Relaxed structures from a DFT study of a Si dangling bond (backed by two N and one O) near the interface of Si2N2O on Si(001)

They can include metastable forms and reference structures, such as a clean host or a free molecule. Learned potentials proposed many of the starting structures, and made any amorphous part.

A reaction's end (H9N50O26Si161, net moment 1 μB), relaxed in r2SCAN:
246
Lattice="11.5491 0 0 0 11.5491 0 -0.0578 0.2343 28.0609" pbc="T T T"
O 7.322 7.496 0.093
N 11.262 0.333 0.217
N 3.492 3.368 0.344
Si 9.474 3.927 0.734
Si 6.527 11.524 0.693
Si 1.348 0.317 0.906
Si 5.09 3.729 0.928
Si 5.869 7.69 0.872
Si 9.664 0.15 1.026
Si 1.369 7.76 0.97
Si 10.483 7.823 1
Si 2.067 4.013 1.169
Si 5.794 1.842 2.114
Si 9.613 5.888 2.076
Si 5.944 9.688 2.114
Si 1.884 9.816 2.084
Si 5.557 5.747 2.169
Si 9.492 2.102 2.284
Si 9.746 9.698 2.255
Si 1.656 2.072 2.421
Si 1.901 5.965 2.392
Si 7.623 5.848 3.428
Si 3.887 9.773 3.402
Si 3.791 1.936 3.493
Si 7.593 2.02 3.611
Si 11.448 5.791 3.612
Si 7.778 9.637 3.575
Si 0.071 9.751 3.644
Si 11.344 2.055 3.75
Si 3.816 5.943 3.701
Si 3.821 0.064 4.899
Si 7.684 0.052 4.918
Si 3.821 3.895 4.881
Si 7.645 3.974 4.9
Si 7.667 7.721 4.919
Si 11.514 7.772 4.942
Si 3.858 7.909 4.931
Si 11.497 0.091 5.025
Si 11.46 3.959 5.059
Si 1.915 0.086 6.304
Si 5.749 0.075 6.268
Si 9.563 0.061 6.343
Si 1.914 3.912 6.279
Si 5.729 3.956 6.263
Si 9.521 3.953 6.34
Si 1.914 7.796 6.283
Si 5.759 7.813 6.312
Si 9.585 7.76 6.31
Si 5.755 2.023 7.614
Si 1.929 5.84 7.621
Si 5.727 5.856 7.648
Si 1.913 2.011 7.656
Si 9.569 2.011 7.668
Si 9.574 5.852 7.696
Si 1.893 9.711 7.658
Si 5.753 9.734 7.669
Si 9.565 9.687 7.686
Si 3.841 2.034 8.996
Si 7.649 2.015 9.02
Si 11.521 2.012 8.998
Si 0 5.812 8.988
Si 3.813 5.827 9.022
Si 7.641 5.84 9.036
Si 3.823 9.723 9.024
Si 11.522 9.7 9.02
Si 7.65 9.727 9.057
Si 0 7.734 10.328
Si 3.822 7.764 10.338
Si -0.02 0.101 10.363
Si 3.834 0.134 10.367
Si 7.656 0.123 10.409
Si -0.009 3.909 10.402
Si 3.814 3.911 10.422
Si 7.658 3.909 10.42
Si 7.641 7.771 10.365
Si 9.611 7.733 11.641
Si 9.612 0.108 11.723
Si 1.912 0.171 11.72
Si 5.718 7.728 11.712
Si 1.914 7.765 11.697
Si 5.725 0.131 11.77
Si 1.892 3.903 11.813
Si 5.732 3.884 11.793
Si 9.61 3.896 11.763
Si 9.625 9.661 12.948
Si 1.908 9.75 12.952
Si 5.696 9.68 12.987
Si 5.749 5.816 13.116
Si 1.926 5.873 13.113
Si 9.578 5.861 13.059
Si 9.659 1.981 13.171
Si 1.891 2 13.259
Si 5.723 2.01 13.252
Si 7.668 9.544 14.207
Si 3.775 9.7 14.341
Si 0.004 9.828 14.277
Si 11.499 5.985 14.388
Si 7.738 1.933 14.522
Si 3.855 5.8 14.511
Si 7.681 5.773 14.47
Si 3.795 1.987 14.706
Si 11.517 2.036 14.685
Si 7.665 11.368 15.598
Si 7.607 7.746 15.73
Si 3.788 7.803 15.719
Si -0.011 7.994 15.657
Si 0.006 4.175 15.84
Si 7.832 3.879 15.894
Si 3.806 11.449 15.91
Si 11.447 11.496 15.937
Si 3.819 3.998 16.082
Si 9.572 8.214 16.897
Si 5.851 10.685 16.894
Si 1.863 7.862 17.068
Si 5.661 8.171 17.057
Si 5.912 3.654 17.213
Si 1.837 11.107 17.246
Si 9.38 11.114 17.157
Si 9.745 4.406 17.312
Si 1.808 4.618 17.304
O 9.3 0.998 18.007
N 1.684 6.283 18.01
N 1.908 9.451 17.979
N 9.124 9.584 18.053
N 6.097 2.185 18.271
H 10.084 3.348 18.289
Si 9.767 6.568 18.446
O 5.33 7.25 18.431
O 1.515 3.482 18.487
N 1.933 0.627 18.63
N 6.35 4.678 18.613
Si 6.155 0.488 18.72
N 8.265 7.147 19.09
Si 1.747 2.184 19.412
Si 5.524 5.947 19.392
Si 8.864 1.446 19.486
Si 6.672 3.254 19.502
Si 8.324 8.842 19.463
Si 1.102 6.528 19.643
N 11.017 7.029 19.649
N 4.853 11.193 19.614
Si 3.31 0.314 19.739
Si 1.637 9.463 19.67
N 7.498 0.482 19.881
N 4.124 5.087 19.948
H 7.931 6.667 19.919
O 6.854 9.396 19.935
N 3.388 2.02 19.977
N 8.271 3.008 19.978
O 0.066 9.649 20.034
N 2.1 7.898 20.282
O 10.136 1.142 20.45
Si 4.144 3.376 20.658
N 1.337 5.278 20.747
Si 10.849 8.384 20.72
Si 5.545 10.014 20.73
N 2.485 10.618 20.663
O 5.739 3.111 20.849
O 6.279 6.421 20.822
N 0.836 2.452 20.945
N 9.234 8.769 20.948
Si 3 5.421 21.163
N 4.775 8.563 21.353
Si 7.503 0.339 21.593
Si 10.877 2.025 21.593
Si 8.466 3.253 21.689
Si 3.141 8.082 21.653
O 10.082 3.454 21.815
Si 1.348 3.881 21.778
N 3.072 3.863 21.869
N 6.036 11.13 21.996
H 7.743 4.434 22.137
Si 5.935 7.431 22.066
O -0.009 8.207 22.197
Si 2.442 10.708 22.35
N 8.72 10.97 22.331
N 3.091 6.555 22.408
N 8.061 1.764 22.502
Si 8.677 9.29 22.471
N 7.173 8.452 22.737
O 3.62 11.684 22.755
N 2.695 9.139 22.922
Si 5.145 0.329 23.222
N 10.814 1.334 23.197
O 1.171 11.195 23.185
Si 9.153 0.695 23.411
N 5.143 2.048 23.375
H 6.029 2.536 23.427
N 0.808 4.271 23.428
N 5.382 6.387 23.448
Si 11.056 8.098 23.738
H 6.834 8.696 23.667
Si 3.772 5.954 23.878
O 7.936 6.063 23.867
N 10.523 6.512 23.945
N 9.701 9.13 23.926
Si 0.84 1.033 23.961
N 2.197 2.128 23.963
Si 3.867 2.617 24.32
Si 11.3 5.099 24.405
N 3.47 4.365 24.481
Si 2.464 8.676 24.478
Si 6.515 5.958 24.609
Si 1.864 3.679 24.68
Si 9.196 5.949 24.83
N 5.435 11.383 24.819
N 0.83 8.261 24.864
N 8.498 11.575 24.9
N 9.865 4.363 25.013
N 3.106 7.094 25.143
H 5.505 10.419 25.104
O 6.524 4.461 25.215
Si 9.167 10.05 25.288
O 0.6 0.677 25.517
O 3.306 9.438 25.699
O 6.407 7.107 25.767
N 0.675 5.518 25.87
Si 1.402 6.998 25.935
N 4.115 2.083 25.975
Si 5.418 0.99 26.086
N 6.854 1.971 26.141
O 8.024 9.198 26.088
O 8.897 6.703 26.238
N 9.794 1.747 26.282
N 1.614 3.238 26.337
O 10.367 10.506 26.298
Si 8.252 1 26.371
Si 9.748 3.438 26.447
Si 10.975 0.49 26.595
Si 6.862 3.633 26.605
Si 7.669 7.711 26.604
H 0.69 9.827 26.586
H 2.061 10.537 26.648
Si 3.502 8.092 26.684
Si 2.933 2.448 27.168
O 1.307 10.27 27.185
Si 0.784 4.4 27.292
N 8.358 3.898 27.354
N 2.034 7.576 27.415
O 5.439 11.665 27.463
O 5.763 4.254 27.57
H 10.043 8.198 27.636
N 10.766 3.992 27.695
O 4.73 8.17 27.663
O 2.402 1.042 27.823
N 8.127 0.326 28.006

A reaction's end (H9N50O26Si161, net moment 1 μB), relaxed in r2SCAN:
246
Lattice="11.5491 0 0 0 11.5491 0 -0.0578 0.2343 28.0609" pbc="T T T"
O 7.365 7.468 0.093
N 11.271 0.274 0.175
N 3.479 3.353 0.365
H 3.25 9.886 0.581
Si 9.481 3.928 0.698
Si 6.503 11.47 0.669
Si 1.336 0.388 0.862
Si 5.084 3.705 0.923
Si 5.899 7.607 0.856
Si 1.359 7.758 0.892
Si 9.656 0.112 0.986
Si 10.483 7.812 0.986
Si 2.044 4.046 1.126
Si 2.2 9.83 1.696
Si 5.792 1.805 2.093
Si 9.624 5.875 2.073
Si 5.96 9.627 2.097
Si 9.496 2.08 2.24
Si 5.591 5.704 2.192
Si 9.77 9.681 2.238
Si 1.655 2.11 2.402
Si 1.917 5.99 2.367
Si 7.649 5.811 3.446
Si 3.909 9.75 3.396
Si 3.79 1.919 3.474
Si 7.602 1.994 3.583
Si 11.47 5.777 3.595
Si 7.794 9.614 3.557
Si 11.339 2.046 3.725
Si 3.824 5.929 3.687
Si 0.05 9.749 3.656
Si 3.819 0.049 4.879
Si 3.825 3.88 4.861
Si 7.664 3.937 4.894
Si 7.684 7.705 4.905
Si 11.531 7.759 4.922
Si 3.857 7.891 4.919
Si 7.694 11.581 4.895
Si 11.506 0.087 5.012
Si 11.468 3.946 5.041
Si 5.752 0.063 6.244
Si 5.735 3.939 6.242
Si 1.922 0.075 6.293
Si 1.921 3.893 6.262
Si 9.536 3.934 6.332
Si 9.597 7.747 6.3
Si 1.92 7.782 6.275
Si 5.767 7.804 6.293
Si 9.566 11.6 6.331
Si 1.92 1.999 7.647
Si 5.76 2.01 7.599
Si 1.934 5.823 7.608
Si 5.732 5.843 7.63
Si 9.577 1.997 7.664
Si 9.583 5.835 7.687
Si 1.897 9.7 7.65
Si 5.761 9.727 7.654
Si 9.577 9.678 7.677
Si 3.848 2.023 8.985
Si 7.653 2.007 9.007
Si 11.528 2.001 8.99
Si 0.008 5.798 8.977
Si 3.821 5.818 9.007
Si 7.645 5.832 9.021
Si -0.02 9.692 9.015
Si 3.83 9.716 9.012
Si 7.657 9.723 9.046
Si 0.007 7.721 10.314
Si 3.827 7.755 10.323
Si 7.645 7.764 10.349
Si -0.015 0.094 10.357
Si 3.84 0.127 10.358
Si 7.661 0.12 10.399
Si -0.005 3.898 10.392
Si 3.82 3.904 10.409
Si 7.66 3.901 10.406
Si 9.615 7.728 11.625
Si 9.616 0.106 11.717
Si 1.917 0.165 11.715
Si 5.723 7.725 11.7
Si 1.921 7.758 11.686
Si 5.731 0.128 11.765
Si 1.897 3.897 11.807
Si 5.736 3.881 11.785
Si 9.612 3.892 11.754
Si 1.913 9.742 12.944
Si 9.629 9.655 12.934
Si 9.577 5.858 13.046
Si 5.702 9.676 12.977
Si 5.753 5.814 13.107
Si 1.929 5.87 13.106
Si 5.726 2.01 13.248
Si 9.66 1.981 13.168
Si 1.896 1.997 13.254
Si 7.676 9.543 14.196
Si 3.781 9.697 14.328
Si 0.004 9.825 14.264
Si 11.496 5.987 14.374
Si 7.74 1.94 14.52
Si 3.859 5.797 14.502
Si 7.684 5.777 14.461
Si -0.028 2.039 14.678
Si 3.797 1.988 14.701
Si -0.018 7.993 15.646
Si 7.671 11.368 15.584
Si 3.788 7.801 15.706
Si 7.606 7.75 15.723
Si 0.007 4.187 15.835
Si 7.832 3.89 15.895
Si 3.81 11.443 15.897
Si 11.444 11.493 15.924
Si 3.82 4.001 16.084
Si 9.566 8.22 16.896
Si 5.859 10.696 16.887
Si 1.859 7.86 17.053
Si 5.659 8.178 17.053
Si 5.915 3.672 17.225
Si 1.835 11.107 17.231
Si 9.379 11.121 17.159
Si 9.748 4.418 17.312
Si 1.805 4.639 17.312
N 1.911 9.441 17.941
O 9.306 1.008 17.996
N 1.688 6.301 18.006
N 9.114 9.589 18.04
N 6.116 2.198 18.257
H 10.087 3.348 18.272
O 5.329 7.266 18.42
O 1.493 3.504 18.476
Si 9.776 6.582 18.453
N 1.942 0.661 18.576
N 6.331 4.696 18.62
Si 6.184 0.501 18.716
N 8.268 7.155 19.083
Si 1.734 2.202 19.403
Si 5.514 5.977 19.413
Si 8.878 1.453 19.486
Si 6.67 3.267 19.505
Si 8.312 8.85 19.468
N 11.026 7.051 19.633
Si 1.666 9.448 19.643
N 4.884 11.223 19.589
Si 3.337 0.344 19.672
Si 1.117 6.553 19.66
N 7.521 0.477 19.869
N 3.388 2.053 19.929
H 7.925 6.675 19.91
O 6.827 9.386 19.914
N 8.271 3.015 19.969
N 4.114 5.137 19.976
O 0.09 9.659 19.992
N 2.113 7.907 20.309
O 10.146 1.142 20.442
N 2.553 10.607 20.546
Si 4.127 3.41 20.64
Si 10.859 8.415 20.703
Si 5.526 10.015 20.732
O 5.721 3.125 20.834
N 1.336 5.311 20.761
O 6.279 6.471 20.823
N 0.819 2.475 20.919
N 9.239 8.795 20.933
Si 2.997 5.468 21.218
N 4.739 8.591 21.408
Si 7.511 0.337 21.588
Si 10.881 2.009 21.61
Si 8.473 3.256 21.686
O 10.085 3.45 21.803
Si 1.334 3.896 21.759
N 3.054 3.873 21.845
Si 3.086 8.131 21.769
N 6.046 11.128 21.981
H 7.745 4.441 22.122
Si 5.915 7.455 22.092
O -0.003 8.231 22.17
Si 2.434 10.796 22.21
N 8.722 10.977 22.339
N 8.051 1.769 22.488
N 3.055 6.585 22.489
Si 8.691 9.298 22.474
O 3.632 0.205 22.62
N 7.173 8.481 22.732
O 1.063 11.46 22.685
N 2.612 9.28 22.945
Si 5.131 0.327 23.189
N 10.778 1.362 23.229
Si 9.152 0.716 23.412
N 5.19 2.034 23.375
H 6.076 2.519 23.416
N 0.811 4.266 23.421
N 5.378 6.404 23.456
H 6.781 8.832 23.607
Si 11.11 8.102 23.727
O 7.943 6.074 23.843
Si 0.881 0.973 23.932
N 2.228 2.097 23.947
N 10.544 6.519 23.899
N 9.737 9.136 23.915
Si 3.771 5.966 23.963
Si 3.89 2.606 24.279
N 3.506 4.306 24.395
Si 11.315 5.113 24.403
Si 1.9 3.65 24.615
Si 6.527 5.99 24.599
Si 2.271 9.337 24.597
Si 9.215 5.97 24.789
N 0.9 8.283 24.827
N 5.357 11.366 24.801
O 1.996 10.937 24.878
N 8.491 11.572 24.906
N 9.859 4.371 24.983
H 5.248 10.408 25.105
O 6.532 4.492 25.22
Si 9.217 10.059 25.277
N 3.182 6.768 25.38
O 0.464 1.009 25.515
O 3.484 9.249 25.73
H 2.32 11.255 25.732
O 6.453 7.148 25.752
N 0.59 5.604 25.877
Si 1.487 7.008 25.853
N 4.109 2.089 25.964
Si 5.387 0.981 26.065
O 8.114 9.213 26.137
N 6.82 1.971 26.152
O 8.934 6.709 26.211
O 10.453 10.553 26.231
N 1.657 3.342 26.303
Si 8.199 0.984 26.367
N 9.695 1.779 26.354
Si 9.719 3.471 26.421
Si 10.912 0.566 26.552
Si 6.846 3.646 26.594
Si 7.719 7.72 26.596
Si 3.549 7.891 26.649
Si 2.924 2.496 27.122
Si 0.77 4.471 27.229
N 8.338 3.944 27.351
N 1.982 7.649 27.378
O 5.418 11.645 27.444
O 5.743 4.25 27.571
H 10.025 8.195 27.635
O 2.329 1.07 27.717
N 10.768 3.99 27.668
O 4.726 7.937 27.715
N 8.1 0.275 28.004

A reaction's end (H9N50O26Si161, net moment 1 μB), relaxed in HSE06:
246
Lattice="11.5491 0 0 0 11.5491 0 -0.0578 0.2343 28.0609" pbc="T T T"
O 7.362 7.472 0.084
N 11.306 0.242 0.152
N 3.499 3.271 0.382
Si 6.542 11.478 0.682
Si 9.494 3.918 0.756
Si 1.37 0.31 0.886
Si 5.923 7.555 0.905
Si 1.368 7.733 0.924
Si 9.684 0.099 0.987
Si 5.096 3.647 0.973
Si 10.491 7.785 1.013
Si 2.087 3.987 1.166
Si 1.891 9.787 2.035
Si 5.825 1.77 2.139
Si 9.642 5.858 2.112
Si 5.951 9.616 2.073
Si 5.627 5.653 2.233
Si 9.753 9.667 2.246
Si 9.526 2.055 2.257
Si 1.681 2.05 2.415
Si 1.945 5.957 2.374
Si 3.902 9.742 3.366
Si 3.814 1.901 3.497
Si 7.67 5.792 3.48
Si 7.635 1.976 3.61
Si 11.496 5.767 3.61
Si 7.777 9.603 3.555
Si 0.088 9.73 3.615
Si 11.364 2.016 3.739
Si 3.847 5.917 3.706
Si 3.837 3.866 4.881
Si 7.687 3.92 4.923
Si 7.687 7.698 4.923
Si -0.009 7.754 4.929
Si 3.873 7.893 4.922
Si 3.832 11.573 4.889
Si 7.701 11.56 4.913
Si 11.516 0.057 5.018
Si 11.491 3.926 5.048
Si 1.931 0.058 6.3
Si 1.934 3.884 6.281
Si 5.75 3.927 6.26
Si 9.56 3.92 6.348
Si 9.609 7.745 6.304
Si 1.932 7.779 6.278
Si 5.773 7.798 6.308
Si 5.761 11.598 6.26
Si 9.58 11.579 6.338
Si 5.764 1.997 7.612
Si 1.94 5.822 7.613
Si 5.74 5.836 7.638
Si 1.926 1.985 7.655
Si 9.59 1.979 7.67
Si 9.593 5.833 7.69
Si 1.905 9.691 7.659
Si 5.765 9.716 7.668
Si 9.582 9.665 7.688
Si -0.013 1.992 9.001
Si 3.851 2.017 8.995
Si 7.662 1.999 9.015
Si 0.014 5.799 8.987
Si 3.825 5.813 9.014
Si 7.655 5.827 9.027
Si -0.014 9.686 9.023
Si 3.834 9.712 9.023
Si 7.663 9.715 9.055
Si 0.008 7.72 10.327
Si 3.828 7.751 10.332
Si -0.011 0.087 10.368
Si 3.839 0.122 10.368
Si 7.664 0.112 10.409
Si -0.002 3.895 10.399
Si 3.818 3.9 10.417
Si 7.666 3.897 10.415
Si 7.649 7.759 10.36
Si 9.617 7.728 11.639
Si 9.619 0.103 11.726
Si 1.917 0.165 11.723
Si 5.722 7.725 11.705
Si 1.921 7.758 11.694
Si 5.731 0.129 11.769
Si 1.897 3.898 11.813
Si 5.736 3.88 11.787
Si 9.617 3.891 11.763
Si 9.629 9.655 12.95
Si 1.909 9.743 12.951
Si 5.694 9.678 12.983
Si 5.748 5.817 13.108
Si 1.924 5.871 13.112
Si 9.581 5.859 13.059
Si 5.722 2.01 13.249
Si 9.662 1.98 13.175
Si 1.89 1.997 13.259
Si 7.666 9.546 14.199
Si 3.773 9.703 14.34
Si 0.006 9.831 14.281
Si 11.5 5.995 14.392
Si 7.735 1.941 14.52
Si 3.853 5.807 14.504
Si 7.678 5.78 14.462
Si -0.03 2.04 14.692
Si 3.791 1.989 14.703
Si 7.657 11.371 15.587
Si 3.776 7.81 15.718
Si 7.597 7.755 15.721
Si -0.015 8.004 15.669
Si 0.003 4.189 15.848
Si 7.818 3.892 15.89
Si 3.797 11.449 15.91
Si 11.445 11.497 15.945
Si 3.808 4.008 16.073
Si 9.553 8.233 16.895
Si 5.845 10.691 16.889
Si 5.654 8.179 17.049
Si 1.859 7.875 17.086
Si 5.895 3.667 17.212
Si 9.366 11.123 17.151
Si 9.729 4.429 17.303
Si 1.804 4.641 17.318
Si 1.836 11.109 17.268
O 9.278 1.006 17.998
N 1.691 6.305 18.027
N 1.916 9.458 17.998
N 9.104 9.597 18.043
N 6.073 2.196 18.262
H 10.05 3.37 18.283
Si 9.759 6.592 18.442
O 5.327 7.261 18.418
O 1.519 3.488 18.482
N 1.933 0.635 18.648
N 6.319 4.689 18.611
Si 6.14 0.5 18.717
N 8.258 7.167 19.088
Si 1.741 2.201 19.422
Si 5.506 5.969 19.397
Si 8.84 1.462 19.472
Si 6.641 3.263 19.494
Si 8.304 8.862 19.457
N 11.015 7.057 19.627
N 4.845 11.21 19.608
Si 1.103 6.56 19.662
Si 1.65 9.477 19.695
Si 3.306 0.331 19.755
N 7.483 0.494 19.873
H 7.912 6.688 19.912
O 6.829 9.41 19.93
N 3.373 2.039 19.995
N 8.242 3.02 19.958
N 4.11 5.115 19.958
O 0.075 9.675 20.033
N 2.096 7.922 20.327
O 10.116 1.179 20.432
Si 4.126 3.411 20.656
Si 10.842 8.409 20.695
Si 5.526 10.033 20.739
N 2.511 10.621 20.688
O 5.717 3.129 20.842
N 1.335 5.307 20.758
O 6.25 6.465 20.822
N 0.817 2.488 20.939
N 9.229 8.806 20.927
Si 2.994 5.469 21.181
N 4.742 8.607 21.4
Si 7.488 0.355 21.584
Si 10.844 2.079 21.565
Si 8.435 3.271 21.665
Si 3.1 8.142 21.747
O 10.046 3.502 21.774
Si 1.348 3.906 21.782
N 3.068 3.9 21.873
N 6.018 11.162 21.989
H 7.698 4.443 22.115
Si 5.908 7.464 22.077
O -0.026 8.187 22.161
N 8.701 10.99 22.337
N 3.081 6.588 22.435
Si 2.431 10.747 22.375
N 8.043 1.782 22.485
Si 8.676 9.306 22.459
N 7.163 8.486 22.723
O 3.61 11.708 22.816
N 2.659 9.205 23.032
O 1.115 11.35 23.045
Si 5.146 0.353 23.234
N 10.768 1.415 23.175
Si 9.143 0.728 23.392
N 5.15 2.07 23.382
H 6.023 2.575 23.381
N 0.799 4.273 23.426
N 5.368 6.429 23.465
H 6.783 8.81 23.61
Si 11.069 8.051 23.703
O 7.917 6.058 23.841
Si 0.814 1.148 23.891
Si 3.758 5.993 23.903
N 10.499 6.481 23.911
N 9.727 9.126 23.889
N 2.195 2.188 23.95
Si 3.856 2.648 24.3
Si 11.282 5.085 24.398
N 3.48 4.384 24.479
Si 6.514 6.034 24.622
Si 1.869 3.738 24.704
Si 2.43 8.901 24.669
Si 9.177 5.94 24.799
N 0.834 8.136 24.803
N 5.465 11.4 24.824
N 8.553 11.589 24.91
N 9.843 4.36 25.012
H 5.321 10.449 25.131
N 3.093 7.015 25.201
O 6.521 4.564 25.296
Si 9.259 10.064 25.254
O 0.542 0.912 25.476
O 1.685 10.325 25.458
H 0.717 10.302 25.626
O 6.463 7.242 25.72
N 0.696 5.459 25.845
O 3.699 9.257 25.762
Si 1.427 6.955 25.88
N 4.109 2.081 25.954
H 2.152 10.967 26.014
Si 5.432 1.02 26.071
N 6.863 2.007 26.135
O 10.572 10.549 26.134
O 8.905 6.692 26.21
O 8.2 9.23 26.168
N 9.746 1.793 26.329
Si 8.234 1.006 26.368
N 1.651 3.238 26.356
Si 10.949 0.595 26.545
Si 9.726 3.484 26.464
Si 6.864 3.667 26.633
Si 7.735 7.749 26.602
Si 3.585 7.911 26.688
Si 2.94 2.411 27.157
Si 0.796 4.384 27.289
N 8.355 3.935 27.393
N 1.997 7.64 27.36
O 5.449 11.708 27.459
O 5.751 4.21 27.62
O 2.376 0.948 27.723
N 10.773 4.002 27.699
H 10.042 8.142 27.653
O 4.704 7.788 27.785
N 8.138 0.289 27.983

A reaction's end (H9N50O26Si161, net moment 1 μB), relaxed in HSE06:
246
Lattice="11.5491 0 0 0 11.5491 0 -0.0578 0.2343 28.0609" pbc="T T T"
O 7.357 7.476 0.093
N 11.278 0.264 0.179
N 3.486 3.344 0.381
H 3.321 9.863 0.55
Si 9.497 3.926 0.715
Si 6.514 11.48 0.678
Si 1.343 0.376 0.865
Si 5.086 3.695 0.95
Si 5.894 7.605 0.857
Si 1.365 7.754 0.901
Si 9.666 0.117 0.988
Si 10.488 7.81 1.016
Si 2.051 4.035 1.136
Si 2.261 9.826 1.638
Si 5.797 1.8 2.12
Si 9.629 5.871 2.095
Si 5.956 9.628 2.101
Si 5.592 5.704 2.206
Si 9.766 9.686 2.248
Si 9.503 2.077 2.252
Si 1.658 2.098 2.409
Si 1.919 5.984 2.376
Si 3.903 9.751 3.399
Si 3.79 1.913 3.487
Si 7.649 5.809 3.46
Si 7.61 1.992 3.6
Si 11.474 5.771 3.609
Si 7.789 9.611 3.565
Si 11.344 2.043 3.738
Si 3.824 5.927 3.699
Si 0.012 9.743 3.704
Si 3.814 0.043 4.89
Si 3.826 3.876 4.87
Si 7.666 3.935 4.909
Si 7.681 7.703 4.916
Si 11.523 7.744 4.945
Si 3.851 7.892 4.925
Si 7.692 11.576 4.906
Si 11.502 0.095 5.037
Si 11.471 3.941 5.055
Si 1.921 0.071 6.308
Si 5.749 0.058 6.253
Si 1.924 3.89 6.274
Si 5.734 3.935 6.253
Si 9.537 3.931 6.345
Si 9.588 7.74 6.317
Si 1.918 7.78 6.288
Si 5.762 7.802 6.3
Si 9.559 11.598 6.348
Si 5.757 2.006 7.609
Si 1.933 5.819 7.619
Si 5.728 5.84 7.638
Si 1.919 1.996 7.66
Si 9.573 1.996 7.678
Si 9.578 5.83 7.703
Si 1.894 9.696 7.663
Si 5.758 9.723 7.663
Si 9.573 9.674 7.69
Si 3.846 2.02 8.996
Si 7.647 2.004 9.019
Si 11.526 1.997 9.001
Si 0.006 5.794 8.988
Si 3.819 5.814 9.017
Si 7.639 5.827 9.033
Si 3.827 9.713 9.022
Si 11.526 9.688 9.026
Si 7.652 9.719 9.056
Si 0.004 7.717 10.323
Si 3.824 7.752 10.332
Si -0.018 0.091 10.367
Si 3.837 0.124 10.367
Si 7.657 0.116 10.409
Si -0.007 3.894 10.403
Si 3.817 3.901 10.419
Si 7.655 3.898 10.418
Si 7.641 7.761 10.358
Si 9.612 7.723 11.633
Si 9.612 0.102 11.726
Si 1.914 0.161 11.723
Si 5.719 7.724 11.708
Si 1.918 7.754 11.694
Si 5.726 0.126 11.774
Si 1.894 3.893 11.816
Si 5.731 3.877 11.796
Si 9.609 3.888 11.763
Si 9.627 9.65 12.942
Si 1.911 9.738 12.951
Si 5.698 9.674 12.986
Si 5.748 5.814 13.112
Si 1.925 5.866 13.114
Si 9.574 5.855 13.054
Si 9.657 1.977 13.176
Si 1.892 1.991 13.262
Si 5.721 2.006 13.256
Si 7.673 9.542 14.2
Si 3.778 9.691 14.336
Si 0.003 9.821 14.271
Si 11.493 5.984 14.382
Si 7.736 1.938 14.526
Si 3.856 5.793 14.508
Si 7.677 5.778 14.463
Si 3.793 1.98 14.708
Si 11.517 2.033 14.686
Si 7.667 11.365 15.59
Si 3.782 7.796 15.715
Si 7.603 7.751 15.726
Si -0.022 7.99 15.655
Si 0.003 4.183 15.842
Si 7.823 3.893 15.895
Si 3.806 11.433 15.905
Si 11.443 11.486 15.933
Si 3.817 3.995 16.085
Si 9.559 8.223 16.903
Si 5.856 10.685 16.894
Si 1.853 7.853 17.064
Si 5.658 8.17 17.055
Si 5.912 3.66 17.233
Si 1.835 11.095 17.246
Si 9.375 11.117 17.163
Si 9.736 4.426 17.306
Si 1.802 4.631 17.318
O 9.305 0.997 18.007
N 1.685 6.293 18.012
N 1.909 9.432 17.952
N 9.113 9.588 18.042
N 6.114 2.189 18.261
H 10.053 3.353 18.269
O 5.336 7.247 18.414
O 1.501 3.487 18.473
Si 9.776 6.586 18.456
N 1.95 0.648 18.591
N 6.327 4.68 18.626
Si 6.183 0.494 18.724
N 8.271 7.16 19.086
Si 1.74 2.194 19.413
Si 5.513 5.964 19.415
Si 8.874 1.445 19.493
Si 6.667 3.253 19.511
Si 8.316 8.853 19.47
N 11.027 7.044 19.634
N 4.887 11.217 19.596
Si 3.34 0.334 19.684
Si 1.118 6.547 19.665
Si 1.672 9.438 19.654
N 7.517 0.474 19.878
N 3.387 2.042 19.942
H 7.914 6.681 19.906
O 6.833 9.39 19.92
N 8.27 3.006 19.971
N 4.115 5.123 19.979
O 0.1 9.647 20.008
N 2.117 7.895 20.314
O 10.142 1.139 20.448
Si 4.127 3.405 20.643
N 2.567 10.591 20.558
Si 10.862 8.405 20.707
Si 5.534 10.015 20.741
O 5.719 3.116 20.837
N 1.341 5.304 20.766
O 6.272 6.464 20.822
N 0.818 2.474 20.921
N 9.245 8.798 20.933
Si 2.999 5.463 21.218
N 4.745 8.59 21.414
Si 7.513 0.332 21.595
Si 10.881 2.004 21.612
Si 8.475 3.244 21.685
O 10.085 3.441 21.803
Si 1.336 3.89 21.766
N 3.055 3.869 21.85
Si 3.094 8.128 21.769
N 6.049 11.126 21.991
H 7.747 4.427 22.126
Si 5.915 7.448 22.093
O -0.014 8.209 22.176
Si 2.441 10.786 22.223
N 8.72 10.971 22.349
N 8.057 1.76 22.49
N 3.074 6.58 22.485
Si 8.693 9.292 22.475
O 3.64 11.735 22.643
N 7.179 8.469 22.729
O 1.076 11.469 22.682
N 2.607 9.266 22.95
Si 5.138 0.322 23.204
N 10.782 1.354 23.227
Si 9.158 0.71 23.414
N 5.191 2.028 23.389
H 6.074 2.516 23.417
N 0.81 4.261 23.427
N 5.384 6.402 23.464
H 6.793 8.809 23.608
Si 11.105 8.092 23.734
Si 0.883 0.973 23.931
O 7.948 6.059 23.858
N 10.543 6.513 23.923
N 9.737 9.133 23.916
N 2.228 2.098 23.956
Si 3.776 5.963 23.962
Si 3.889 2.603 24.287
N 3.505 4.304 24.396
Si 11.317 5.105 24.414
Si 1.902 3.652 24.624
Si 6.532 5.998 24.613
Si 2.268 9.318 24.602
Si 9.216 5.962 24.81
N 0.896 8.27 24.831
N 5.372 11.371 24.817
O 1.982 10.915 24.877
N 8.506 11.58 24.914
N 9.865 4.369 25.004
H 5.247 10.419 25.128
O 6.533 4.515 25.262
Si 9.225 10.062 25.279
N 3.18 6.771 25.374
O 0.463 0.999 25.51
O 6.461 7.173 25.744
O 3.476 9.243 25.738
H 2.311 11.234 25.724
N 0.607 5.585 25.878
Si 1.489 6.998 25.854
N 4.117 2.095 25.971
Si 5.402 0.995 26.071
O 8.13 9.217 26.144
N 6.836 1.98 26.159
O 8.927 6.707 26.225
O 10.457 10.552 26.234
N 1.667 3.336 26.311
Si 8.211 0.988 26.378
N 9.707 1.779 26.37
Si 9.73 3.47 26.442
Si 10.918 0.561 26.557
Si 6.861 3.65 26.618
Si 7.722 7.729 26.601
Si 3.543 7.884 26.653
Si 2.932 2.494 27.132
Si 0.782 4.462 27.236
N 8.354 3.94 27.373
N 1.978 7.633 27.381
O 5.433 11.669 27.455
O 5.765 4.229 27.611
O 2.332 1.074 27.725
N 10.78 3.991 27.684
O 4.717 7.913 27.72
H 10.025 8.179 27.666
N 8.108 0.281 28.014
